Relaxed crystal structures

NiAuSn (Pnma), relaxed in r2SCAN:
{"group": "Pnma", "cell": {"a": 8.438, "b": 4.083, "c": 6.123}, "sites": [["Ni", "4c", 0.1062, 0.25, 0.0049], ["Au", "4c", 0.3866, 0.25, 0.7981], ["Sn", "4c", 0.3556, 0.25, 0.2503]]}

NiAuSn (P63/mmc), relaxed in r2SCAN:
{"group": "P6_3/mmc", "cell": {"a": 4.568, "c": 5.674}, "sites": [["Ni", "2a", 0, 0, 0], ["Sn", "2c", "1/3", "2/3", 0.25], ["Au", "2d", "1/3", "2/3", 0.75]]}
